Relaxed point defects in Ti3NiAl2C (Fd-3m)

Each is one defect in a periodic cell, named by the atoms that it adds and removes. Nearby atoms may have rearranged, and its site needn't be the most stable one. Unless it was free, the lattice is the bulk crystal's, which may come from another functional.

One interstitial He atom (Al8C4HeNi4Ti12), relaxed in r2SCAN with the lattice free:
29
Lattice="5.7134 0 -5.7134 -5.7134 -5.7134 0 0 5.7134 -5.7134" pbc="T T T"
Ti 4.288 4.285 -9.307
Al 0.491 0.488 -9.072
Al 2.371 2.369 -9.072
Ti 0.725 -1.428 -7.156
Ti -1.426 0.723 -7.156
Ti 4.288 2.134 -7.156
Ti 2.137 4.285 -7.156
Ti 1.431 1.429 -6.556
Al 3.346 -0.486 -6.214
Al -0.484 3.343 -6.214
C 0.018 0.016 -5.712
C 2.844 2.841 -5.712
Al 0.491 -3.344 -5.239
Al -3.342 0.488 -5.239
Ti -1.426 -1.428 -5.005
Ti -2.025 -4.285 -4.299
Ti -4.282 -2.027 -4.299
Ti 1.431 -0.829 -4.299
Ti -0.826 1.429 -4.299
He 1.431 1.429 -4.299
Ni 0.004 -2.857 -2.872
Ni -2.855 0.001 -2.872
C 2.844 0.016 -2.886
C 0.018 2.841 -2.886
Al -2.368 -2.37 -2.384
Al -0.484 -0.486 -2.384
Ti -4.282 -4.285 -2.042
Ni -2.855 -2.857 -0.013
Ni 0.004 0.001 -0.013

One interstitial H atom (Al32C16HNi16Ti48), relaxed in r2SCAN with the lattice free:
113
Lattice="0 0 -11.4066 11.4066 0 0 0 -11.4066 0" pbc="T T T"
C 5.721 -11.381 -11.404
C 2.833 -2.862 -11.404
Al 2.369 -10.917 -10.94
Al 0.487 -9.035 -10.936
Al 8.067 -5.208 -10.936
Al 6.186 -3.327 -10.94
Ti 9.981 -7.122 -10.683
Ti 4.277 -1.418 -10.705
Ti 4.968 -9.968 -9.992
Ti 9.292 -9.975 -9.998
Ti 7.127 -7.81 -9.998
Ti 1.427 -6.433 -9.998
Ti 3.587 -4.275 -9.992
Ti 10.669 -4.268 -9.998
Ti 1.421 -2.109 -9.992
Ti 7.134 -0.728 -9.992
Ti 4.277 -7.122 -9.306
Ti 9.981 -1.418 -9.306
Al 0.487 -10.913 -9.058
Al 2.365 -9.035 -9.058
Al 6.189 -5.208 -9.058
Al 8.067 -3.33 -9.058
Ni 2.851 -11.398 -8.572
C 8.557 -11.397 -8.568
Ni 0 -8.548 -8.571
C 5.705 -8.545 -8.568
C 2.85 -5.698 -8.568
Ni 8.555 -5.696 -8.571
Ni 5.704 -2.845 -8.572
C 11.404 -2.846 -8.568
Al 9.042 -8.06 -8.084
Al 10.919 -6.183 -8.084
Al 3.339 -2.356 -8.086
Al 5.215 -0.48 -8.086
Ti 7.127 -9.975 -7.833
Ti 1.427 -4.268 -7.833
Ti 9.981 -10.66 -7.145
Ti 4.277 -9.283 -7.145
Ti 2.113 -7.122 -7.145
Ti 6.442 -7.122 -7.145
Ti 4.277 -4.96 -7.145
Ti 9.981 -3.583 -7.145
Ti 0.735 -1.418 -7.145
Ti 7.819 -1.418 -7.145
Ti 1.427 -9.975 -6.457
Ti 7.127 -4.268 -6.457
Al 10.919 -8.06 -6.206
Al 9.042 -6.183 -6.206
Al 5.215 -2.356 -6.204
Al 3.339 -0.48 -6.204
Ni 5.704 -11.398 -5.718
C 11.404 -11.397 -5.721
C 2.85 -8.545 -5.721
Ni 8.555 -8.548 -5.719
Ni 0 -5.696 -5.719
C 5.705 -5.698 -5.721
Ni 2.851 -2.845 -5.718
C 8.557 -2.846 -5.721
Al 8.067 -10.913 -5.231
Al 6.189 -9.035 -5.231
Al 2.365 -5.208 -5.231
Al 0.487 -3.33 -5.231
Ti 4.277 -7.122 -4.984
Ti 9.981 -1.418 -4.984
Ti 3.587 -9.968 -4.298
Ti 10.669 -9.975 -4.292
Ti 1.427 -7.81 -4.292
Ti 7.127 -6.433 -4.292
Ti 4.968 -4.275 -4.298
Ti 9.292 -4.268 -4.292
Ti 7.134 -2.109 -4.298
Ti 1.421 -0.728 -4.298
Ti 9.981 -7.122 -3.606
Ti 4.277 -1.418 -3.585
Al 8.067 -9.035 -3.354
Al 0.487 -5.208 -3.354
Al 6.186 -10.917 -3.35
Al 2.369 -3.327 -3.35
C 2.833 -11.381 -2.885
Ni 8.554 -11.398 -2.868
Ni 5.704 -8.548 -2.868
C 11.404 -8.545 -2.869
Ni 2.851 -5.695 -2.868
C 8.557 -5.698 -2.869
C 5.721 -2.862 -2.885
Ni 0.001 -2.845 -2.868
Al 3.339 -8.063 -2.379
Al 5.215 -6.18 -2.379
Al 9.039 -2.356 -2.379
Al 10.922 -0.48 -2.379
Ti 1.421 -9.968 -2.132
Ti 7.134 -4.275 -2.132
Ti 4.277 -10.682 -1.442
Ti 9.981 -9.283 -1.442
Ti 0.735 -7.122 -1.442
Ti 7.819 -7.122 -1.442
Ti 9.981 -4.96 -1.442
Ti 4.277 -3.561 -1.442
Ti 2.134 -1.418 -1.442
H 4.277 -1.418 -1.442
Ti 6.42 -1.418 -1.442
Ti 7.134 -9.968 -0.751
Ti 1.421 -4.275 -0.751
Al 5.215 -8.063 -0.504
Al 3.339 -6.18 -0.504
Al 10.922 -2.356 -0.504
Al 9.039 -0.48 -0.504
Ni 0.001 -11.398 -0.015
Ni 2.851 -8.548 -0.015
C 8.557 -8.545 -0.014
Ni 5.704 -5.695 -0.015
C 11.404 -5.698 -0.014
Ni 8.554 -2.845 -0.015

One interstitial N atom (Al32C16NNi16Ti48), relaxed in r2SCAN with the lattice free:
113
Lattice="0 0 -11.4113 11.4113 0 0 0 -11.4113 0" pbc="T T T"
C 5.778 -11.335 -11.351
C 2.78 -2.921 -11.351
Al 2.351 -10.906 -10.922
Al 0.48 -9.034 -10.931
Al 8.078 -5.222 -10.931
Al 6.207 -3.35 -10.922
Ti 4.279 -1.422 -10.758
Ti 9.985 -7.128 -10.689
Ti 4.944 -9.983 -9.999
Ti 9.293 -9.982 -9.998
Ti 7.131 -7.819 -9.998
Ti 1.427 -6.437 -9.998
Ti 3.614 -4.273 -9.999
Ti 10.676 -4.274 -9.998
Ti 1.428 -2.087 -9.999
Ti 7.13 -0.758 -9.999
Ti 4.279 -7.128 -9.308
Ti 9.985 -1.422 -9.308
Al 0.48 -10.915 -9.05
Al 2.36 -9.034 -9.05
Al 6.198 -5.222 -9.05
Al 8.078 -3.341 -9.05
Ni 2.846 -11.4 -8.562
C 8.559 -11.41 -8.57
C 5.703 -8.554 -8.57
Ni 11.408 -8.552 -8.568
C 2.855 -5.703 -8.57
Ni 8.561 -5.704 -8.568
Ni 5.712 -2.856 -8.562
C 11.41 -2.846 -8.57
Al 9.043 -8.07 -8.086
Al 10.926 -6.186 -8.086
Al 3.345 -2.356 -8.089
Al 5.213 -0.489 -8.089
Ti 7.131 -9.982 -7.835
Ti 1.427 -4.274 -7.835
Ti 9.985 -10.673 -7.144
Ti 4.279 -9.292 -7.144
Ti 2.118 -7.128 -7.144
Ti 6.44 -7.128 -7.144
Ti 4.279 -4.964 -7.144
Ti 9.985 -3.583 -7.144
Ti 0.737 -1.422 -7.144
Ti 7.821 -1.422 -7.144
Ti 1.427 -9.982 -6.453
Ti 7.131 -4.274 -6.453
Al 10.926 -8.07 -6.202
Al 9.043 -6.186 -6.202
Al 5.213 -2.356 -6.2
Al 3.345 -0.489 -6.2
Ni 5.712 -11.4 -5.727
C 11.41 -11.41 -5.719
C 2.855 -8.554 -5.719
Ni 8.561 -8.552 -5.72
C 5.703 -5.703 -5.719
Ni 11.408 -5.704 -5.72
Ni 2.846 -2.856 -5.727
C 8.559 -2.846 -5.719
Al 8.078 -10.915 -5.238
Al 6.198 -9.034 -5.238
Al 2.36 -5.222 -5.238
Al 0.48 -3.341 -5.238
Ti 4.279 -7.128 -4.98
Ti 9.985 -1.422 -4.98
Ti 3.614 -9.983 -4.289
Ti 10.676 -9.982 -4.29
Ti 1.427 -7.819 -4.29
Ti 7.131 -6.437 -4.29
Ti 4.944 -4.273 -4.289
Ti 9.293 -4.274 -4.29
Ti 7.13 -2.087 -4.289
Ti 1.428 -0.758 -4.289
Ti 9.985 -7.128 -3.599
Ti 4.279 -1.422 -3.53
Al 6.207 -10.906 -3.366
Al 8.078 -9.034 -3.357
Al 0.48 -5.222 -3.357
Al 2.351 -3.35 -3.366
Ni 8.567 -11.4 -2.872
C 2.78 -11.335 -2.937
C 11.41 -8.554 -2.862
Ni 5.712 -8.546 -2.872
Ni 2.846 -5.711 -2.872
C 8.559 -5.703 -2.862
C 5.778 -2.921 -2.937
Ni 11.402 -2.856 -2.872
Al 3.345 -8.073 -2.372
Al 5.213 -6.184 -2.372
Al 9.04 -2.356 -2.372
Al 10.929 -0.489 -2.372
Ti 1.428 -9.983 -2.103
Ti 7.13 -4.273 -2.103
Ti 4.279 -10.742 -1.439
Ti 9.985 -9.292 -1.439
Ti 0.737 -7.128 -1.439
Ti 7.821 -7.128 -1.439
Ti 9.985 -4.964 -1.439
Ti 4.279 -3.514 -1.439
Ti 2.188 -1.422 -1.439
N 4.279 -1.422 -1.439
Ti 6.37 -1.422 -1.439
Ti 7.13 -9.983 -0.774
Ti 1.428 -4.273 -0.774
Al 5.213 -8.073 -0.505
Al 3.345 -6.184 -0.505
Al 10.929 -2.356 -0.505
Al 9.04 -0.489 -0.505
Ni 11.402 -11.4 -0.005
C 8.559 -8.554 -0.015
Ni 2.846 -8.546 -0.005
Ni 5.712 -5.711 -0.005
C 11.41 -5.703 -0.015
Ni 8.567 -2.856 -0.005

One interstitial F atom (Al32C16FNi16Ti48), relaxed in r2SCAN with the lattice free:
113
Lattice="0 0 -11.4117 11.4117 0 0 0 -11.4117 0" pbc="T T T"
Al 2.374 -10.934 -10.923
Al 0.494 -9.054 -10.923
Al 8.081 -5.229 -10.931
Al 6.199 -3.347 -10.931
Ti 9.992 -7.14 -10.683
Ti 4.288 -1.436 -10.683
Ti 4.977 -9.994 -9.99
Ti 9.303 -9.994 -9.99
Ti 7.14 -7.832 -9.99
Ti 1.434 -6.451 -9.99
Ti 3.596 -4.288 -9.99
Ti 10.684 -4.288 -9.99
Ti 1.434 -2.125 -9.99
Ti 7.14 -0.744 -9.99
Ti 4.288 -7.14 -9.296
Ti 9.992 -1.436 -9.296
Al 0.494 -10.934 -9.056
Al 2.374 -9.054 -9.056
Al 6.199 -5.229 -9.049
Al 8.081 -3.347 -9.049
Ni 0.009 -8.569 -8.563
C 5.715 -8.57 -8.565
C 2.858 -5.712 -8.565
Ni 8.564 -5.712 -8.565
C 0.01 -2.863 -8.565
Ni 5.716 -2.864 -8.565
Ni 2.859 -0.007 -8.563
C 8.565 -0.006 -8.565
Al 9.048 -8.074 -8.081
Al 10.927 -6.196 -8.081
Al 3.353 -2.38 -8.081
Al 5.232 -0.501 -8.081
Ti 7.14 -9.994 -7.826
Ti 1.434 -4.288 -7.826
Ti 9.997 -10.665 -7.132
Ti 4.283 -9.323 -7.132
Ti 2.105 -7.145 -7.132
Ti 6.446 -7.14 -7.138
Ti 4.288 -4.982 -7.138
Ti 9.992 -3.594 -7.138
Ti 0.763 -1.431 -7.132
Ti 7.834 -1.436 -7.138
Ti 1.434 -9.994 -6.495
Ti 7.14 -4.288 -6.446
Al 10.915 -8.062 -6.215
Al 9.048 -6.196 -6.203
Al 5.232 -2.38 -6.203
Al 3.365 -0.513 -6.215
C 2.907 -8.521 -5.756
C 11.373 -0.055 -5.756
Ni 8.567 -8.569 -5.709
Ni 0.009 -5.715 -5.709
C 5.715 -5.712 -5.708
Ni 2.859 -2.861 -5.709
C 8.565 -2.863 -5.708
Ni 5.713 -0.007 -5.709
Al 8.073 -10.934 -5.224
Al 6.207 -9.054 -5.224
Al 2.374 -5.221 -5.224
Al 0.494 -3.355 -5.224
Ti 4.283 -7.145 -4.955
Ti 9.997 -1.431 -4.955
F 1.434 -9.994 -4.284
Ti 3.645 -9.994 -4.284
Ti 10.635 -9.994 -4.284
Ti 1.434 -7.783 -4.284
Ti 7.14 -6.451 -4.284
Ti 4.977 -4.288 -4.284
Ti 9.303 -4.288 -4.284
Ti 7.14 -2.125 -4.284
Ti 1.434 -0.793 -4.284
Ti 9.997 -7.145 -3.613
Ti 4.283 -1.431 -3.613
Al 6.207 -10.934 -3.344
Al 8.073 -9.054 -3.344
Al 0.494 -5.221 -3.344
Al 2.374 -3.355 -3.344
Ni 5.713 -8.569 -2.859
Ni 2.859 -5.715 -2.859
C 8.565 -5.712 -2.86
Ni 0.009 -2.861 -2.859
C 5.715 -2.863 -2.86
Ni 8.567 -0.007 -2.859
C 11.373 -8.521 -2.811
C 2.907 -0.055 -2.811
Al 3.365 -8.062 -2.352
Al 5.232 -6.196 -2.364
Al 9.048 -2.38 -2.364
Al 10.915 -0.513 -2.352
Ti 1.434 -9.994 -2.073
Ti 7.14 -4.288 -2.122
Ti 4.283 -10.665 -1.435
Ti 9.997 -9.323 -1.435
Ti 0.763 -7.145 -1.435
Ti 7.834 -7.14 -1.43
Ti 9.992 -4.982 -1.43
Ti 4.288 -3.594 -1.43
Ti 2.105 -1.431 -1.435
Ti 6.446 -1.436 -1.43
Ti 7.14 -9.994 -0.741
Ti 1.434 -4.288 -0.741
Al 5.232 -8.074 -0.486
Al 3.353 -6.196 -0.486
Al 10.927 -2.38 -0.486
Al 9.048 -0.501 -0.486
Ni 2.859 -8.569 -0.005
C 8.565 -8.57 -0.003
C 0.01 -5.712 -0.003
Ni 5.716 -5.712 -0.002
C 2.858 -2.863 -0.003
Ni 8.564 -2.864 -0.002
Ni 0.009 -0.007 -0.005
C 5.715 -0.006 -0.003

One interstitial B atom (Al32BC16Ni16Ti48), relaxed in r2SCAN with the lattice free:
113
Lattice="0 0 -11.417 11.417 0 0 0 -11.417 0" pbc="T T T"
C 5.756 -11.366 -11.382
C 2.807 -2.898 -11.382
Al 2.369 -10.928 -10.944
Al 0.485 -9.044 -10.94
Al 8.078 -5.22 -10.94
Al 6.193 -3.335 -10.944
Ti 9.99 -7.132 -10.693
Ti 4.281 -1.423 -10.684
Ti 4.964 -9.985 -10.001
Ti 9.303 -9.983 -9.999
Ti 7.138 -7.818 -9.999
Ti 1.424 -6.445 -9.999
Ti 3.598 -4.278 -10.001
Ti 10.676 -4.28 -9.999
Ti 1.426 -2.106 -10.001
Ti 7.136 -0.74 -10.001
Ti 4.281 -7.132 -9.311
Ti 9.99 -1.423 -9.311
Al 0.485 -10.924 -9.06
Al 2.365 -9.044 -9.06
Al 6.197 -5.22 -9.06
Al 8.078 -3.339 -9.06
Ni 2.848 -11.407 -8.567
C 8.564 -11.412 -8.573
C 5.709 -8.557 -8.573
Ni 11.416 -8.558 -8.574
C 2.853 -5.706 -8.573
Ni 8.564 -5.706 -8.574
Ni 5.714 -2.857 -8.567
C 11.415 -2.851 -8.573
Al 9.049 -8.072 -8.088
Al 10.93 -6.191 -8.088
Al 3.342 -2.363 -8.085
Al 5.221 -0.484 -8.085
Ti 7.138 -9.983 -7.834
Ti 1.424 -4.28 -7.834
Ti 9.99 -10.677 -7.148
Ti 4.281 -9.294 -7.148
Ti 2.118 -7.132 -7.148
Ti 6.444 -7.132 -7.148
Ti 4.281 -4.969 -7.148
Ti 9.99 -3.586 -7.148
Ti 0.735 -1.423 -7.148
Ti 7.827 -1.423 -7.148
Ti 1.424 -9.983 -6.461
Ti 7.138 -4.28 -6.461
Al 10.93 -8.072 -6.208
Al 9.049 -6.191 -6.208
Al 5.22 -2.362 -6.21
Al 3.342 -0.484 -6.21
Ni 5.714 -11.407 -5.728
C 11.415 -11.412 -5.722
C 2.853 -8.557 -5.722
Ni 8.564 -8.558 -5.722
C 5.709 -5.706 -5.722
Ni 11.416 -5.706 -5.722
Ni 2.848 -2.856 -5.728
C 8.564 -2.851 -5.722
Al 8.077 -10.924 -5.236
Al 6.197 -9.044 -5.236
Al 2.365 -5.22 -5.236
Al 0.485 -3.339 -5.236
Ti 4.281 -7.132 -4.985
Ti 9.99 -1.423 -4.985
Ti 3.598 -9.985 -4.294
Ti 10.676 -9.983 -4.296
Ti 1.424 -7.818 -4.296
Ti 7.138 -6.445 -4.296
Ti 4.964 -4.278 -4.294
Ti 9.303 -4.28 -4.296
Ti 7.136 -2.106 -4.294
Ti 1.426 -0.74 -4.294
Ti 9.99 -7.132 -3.602
Ti 4.281 -1.423 -3.611
Al 6.193 -10.928 -3.351
Al 8.077 -9.044 -3.355
Al 0.485 -5.22 -3.355
Al 2.369 -3.335 -3.351
C 2.806 -11.365 -2.914
Ni 8.57 -11.407 -2.872
Ni 5.714 -8.551 -2.872
C 11.415 -8.557 -2.867
Ni 2.848 -5.712 -2.872
C 8.564 -5.706 -2.867
C 5.756 -2.898 -2.914
Ni 11.409 -2.856 -2.872
Al 3.342 -8.069 -2.379
Al 5.221 -6.194 -2.379
Al 9.052 -2.363 -2.379
Al 10.927 -0.484 -2.379
Ti 1.426 -9.985 -2.122
Ti 7.136 -4.278 -2.122
Ti 4.281 -10.668 -1.439
Ti 9.99 -9.294 -1.439
Ti 0.735 -7.132 -1.439
Ti 7.827 -7.132 -1.439
Ti 9.99 -4.969 -1.439
Ti 4.281 -3.596 -1.439
Ti 2.109 -1.423 -1.439
B 4.281 -1.423 -1.439
Ti 6.454 -1.423 -1.439
Ti 7.136 -9.985 -0.756
Ti 1.426 -4.278 -0.756
Al 5.22 -8.069 -0.5
Al 3.342 -6.194 -0.5
Al 10.927 -2.362 -0.5
Al 9.052 -0.484 -0.5
Ni 11.409 -11.407 -0.006
Ni 2.848 -8.551 -0.006
C 8.564 -8.557 -0.011
Ni 5.714 -5.712 -0.006
C 11.415 -5.706 -0.011
Ni 8.57 -2.857 -0.006

One interstitial O atom (Al32C16Ni16OTi48), relaxed in r2SCAN with the lattice free:
113
Lattice="0 0 -11.4089 11.4089 0 0 0 -11.4089 0" pbc="T T T"
C 5.774 -11.35 -11.348
C 2.792 -2.923 -11.348
Al 2.352 -10.909 -10.907
Al 0.484 -9.041 -10.919
Al 8.082 -5.231 -10.919
Al 6.215 -3.363 -10.907
Ti 9.988 -7.136 -10.677
Ti 4.283 -1.432 -10.723
Ti 4.949 -9.992 -9.99
Ti 9.294 -9.989 -9.987
Ti 7.135 -7.829 -9.987
Ti 1.432 -6.443 -9.987
Ti 3.618 -4.28 -9.99
Ti 10.681 -4.283 -9.987
Ti 1.435 -2.097 -9.99
Ti 7.131 -0.766 -9.99
Ti 4.283 -7.136 -9.297
Ti 9.988 -1.432 -9.297
Al 0.484 -10.921 -9.039
Al 2.363 -9.041 -9.039
Al 6.203 -5.231 -9.039
Al 8.082 -3.352 -9.039
Ni 0.002 -8.56 -8.557
C 5.706 -8.561 -8.559
C 2.861 -5.711 -8.559
Ni 8.564 -5.713 -8.557
C 0.004 -2.854 -8.559
Ni 5.714 -2.862 -8.554
Ni 2.853 -0.001 -8.554
C 8.562 -0.009 -8.559
Al 9.046 -8.078 -8.076
Al 10.929 -6.195 -8.076
Al 3.349 -2.366 -8.078
Al 5.217 -0.498 -8.078
Ti 7.135 -9.989 -7.827
Ti 1.432 -4.283 -7.827
Ti 9.988 -10.68 -7.134
Ti 4.283 -9.299 -7.134
Ti 2.122 -7.136 -7.134
Ti 6.444 -7.136 -7.134
Ti 4.283 -4.973 -7.134
Ti 9.988 -3.593 -7.134
Ti 0.742 -1.432 -7.134
Ti 7.824 -1.432 -7.134
Ti 1.432 -9.989 -6.441
Ti 7.135 -4.283 -6.441
Al 10.929 -8.078 -6.192
Al 9.046 -6.195 -6.192
Al 5.217 -2.366 -6.19
Al 3.349 -0.498 -6.19
C 2.861 -8.561 -5.709
Ni 8.564 -8.56 -5.711
Ni 0.002 -5.713 -5.711
C 5.706 -5.711 -5.709
Ni 2.853 -2.862 -5.714
C 8.562 -2.854 -5.709
C 0.004 -0.009 -5.709
Ni 5.714 -0.001 -5.714
Al 8.082 -10.921 -5.229
Al 6.203 -9.041 -5.229
Al 2.363 -5.231 -5.229
Al 0.484 -3.352 -5.229
Ti 4.283 -7.136 -4.971
Ti 9.988 -1.432 -4.971
Ti 3.618 -9.992 -4.278
Ti 10.681 -9.989 -4.281
Ti 1.432 -7.829 -4.281
Ti 7.135 -6.443 -4.281
Ti 4.949 -4.28 -4.278
Ti 9.294 -4.283 -4.281
Ti 7.131 -2.097 -4.278
Ti 1.435 -0.766 -4.278
Ti 9.988 -7.136 -3.591
Ti 4.283 -1.432 -3.545
Al 6.215 -10.909 -3.361
Al 2.352 -3.363 -3.361
Al 8.082 -9.041 -3.349
Al 0.484 -5.231 -3.349
C 2.792 -11.35 -2.92
C 0.004 -8.561 -2.852
Ni 5.714 -8.556 -2.86
Ni 2.853 -5.716 -2.86
C 8.562 -5.711 -2.852
Ni -0.001 -2.862 -2.86
C 5.774 -2.923 -2.92
Ni 8.567 -0.001 -2.86
Al 3.349 -8.08 -2.364
Al 5.217 -6.193 -2.364
Al 9.044 -2.366 -2.364
Al 10.931 -0.498 -2.364
Ti 1.435 -9.992 -2.095
Ti 7.131 -4.28 -2.095
Ti 4.283 -10.725 -1.43
Ti 9.988 -9.299 -1.43
Ti 0.742 -7.136 -1.43
Ti 7.824 -7.136 -1.43
Ti 9.988 -4.973 -1.43
Ti 4.283 -3.547 -1.43
Ti 2.168 -1.432 -1.43
O 4.283 -1.432 -1.43
Ti 6.399 -1.432 -1.43
Ti 7.131 -9.992 -0.764
Ti 1.435 -4.28 -0.764
Al 5.217 -8.08 -0.496
Al 3.349 -6.193 -0.496
Al 10.931 -2.366 -0.496
Al 9.044 -0.498 -0.496
Ni 2.853 -8.556 0.001
C 8.562 -8.561 -0.007
C 0.004 -5.711 -0.007
Ni 5.714 -5.716 0.001
Ni 8.567 -2.862 0.001
Ni -0.001 -0.001 0.001

One interstitial Mg atom (Al32C16MgNi16Ti48), relaxed in r2SCAN with the lattice free:
113
Lattice="0 0 -11.4289 11.4289 0 0 0 -11.4289 0" pbc="T T T"
Al 2.397 -10.979 -10.89
Al 0.453 -9.035 -10.89
Al 8.078 -5.231 -10.94
Al 6.201 -3.354 -10.94
Ti 9.982 -7.136 -10.703
Ti 4.296 -1.45 -10.703
Ti 4.99 -10.007 -10.002
Ti 9.289 -10.007 -10.002
Ti 7.139 -7.849 -10.002
Ti 1.425 -6.442 -10.002
Ti 3.583 -4.293 -10.002
Ti 10.695 -4.293 -10.002
Ti 1.425 -2.143 -10.002
Ti 7.139 -0.737 -10.002
Ti 4.296 -7.136 -9.3
Ti 9.982 -1.45 -9.3
Al 0.453 -10.979 -9.113
Al 2.397 -9.035 -9.113
Al 6.201 -5.231 -9.063
Al 8.078 -3.354 -9.063
Ni 2.839 -11.422 -8.552
Ni 0.01 -8.593 -8.552
C 5.707 -8.578 -8.569
C 2.854 -5.725 -8.569
Ni 8.567 -5.721 -8.573
Ni 5.711 -2.865 -8.573
C 11.424 -2.86 -8.569
C 8.572 -0.008 -8.569
Al 9.055 -8.089 -8.086
Al 10.935 -6.208 -8.086
Al 3.343 -2.377 -8.086
Al 5.224 -0.497 -8.086
Ti 7.139 -10.007 -7.852
Ti 1.425 -4.293 -7.852
Ti 6.438 -7.136 -7.158
Ti 4.296 -4.994 -7.158
Ti 9.982 -3.591 -7.158
Ti 7.841 -1.45 -7.158
Ti 10.004 -10.709 -7.137
Ti 4.275 -9.306 -7.137
Ti 2.126 -7.157 -7.137
Ti 0.723 -1.428 -7.137
Ti 1.425 -10.007 -6.781
Ti 7.139 -4.293 -6.446
Al 10.942 -8.095 -6.199
Al 9.055 -6.208 -6.205
Al 5.224 -2.377 -6.205
Al 3.337 -0.49 -6.199
Ni 5.69 -11.422 -5.702
Ni 8.588 -8.593 -5.702
Ni 0.01 -5.742 -5.702
C 5.707 -5.725 -5.717
C 8.572 -2.86 -5.717
Ni 2.839 -2.844 -5.702
C 0.078 -11.354 -5.634
C 2.771 -8.661 -5.634
Al 8.028 -10.979 -5.259
Al 6.251 -9.035 -5.259
Al 2.397 -5.181 -5.259
Al 0.453 -3.404 -5.259
Ti 4.275 -7.157 -4.989
Ti 10.004 -1.428 -4.989
Mg 1.425 -10.007 -4.287
Ti 3.919 -10.007 -4.287
Ti 10.359 -10.007 -4.287
Ti 1.425 -7.513 -4.287
Ti 7.139 -6.442 -4.287
Ti 4.99 -4.293 -4.287
Ti 9.289 -4.293 -4.287
Ti 7.139 -2.143 -4.287
Ti 1.425 -1.073 -4.287
Ti 10.004 -7.157 -3.586
Ti 4.275 -1.428 -3.586
Al 6.251 -10.979 -3.315
Al 8.028 -9.035 -3.315
Al 0.453 -5.181 -3.315
Al 2.397 -3.404 -3.315
C 2.771 -11.354 -2.941
Ni 8.588 -11.422 -2.873
C 0.078 -8.661 -2.941
Ni 5.69 -8.593 -2.873
Ni 2.839 -5.742 -2.873
C 8.572 -5.725 -2.858
C 5.707 -2.86 -2.858
Ni 0.01 -2.844 -2.873
Al 3.337 -8.095 -2.375
Al 5.224 -6.208 -2.369
Al 9.055 -2.377 -2.369
Al 10.942 -0.49 -2.375
Ti 7.139 -4.293 -2.129
Ti 1.425 -10.007 -1.793
Ti 4.275 -10.709 -1.437
Ti 10.004 -9.306 -1.437
Ti 0.723 -7.157 -1.437
Ti 7.841 -7.136 -1.416
Ti 9.982 -4.994 -1.416
Ti 4.296 -3.591 -1.416
Ti 2.126 -1.428 -1.437
Ti 6.438 -1.45 -1.416
Ti 7.139 -10.007 -0.722
Ti 1.425 -4.293 -0.722
Al 5.224 -8.089 -0.488
Al 3.343 -6.208 -0.488
Al 10.935 -2.377 -0.488
Al 9.055 -0.497 -0.488
Ni 0.01 -11.422 -0.022
Ni 2.839 -8.593 -0.022
C 8.572 -8.578 -0.005
Ni 5.711 -5.721 -0.001
C 11.424 -5.725 -0.005
C 2.854 -2.86 -0.005
Ni 8.567 -2.865 -0.001
C 5.707 -0.008 -0.005
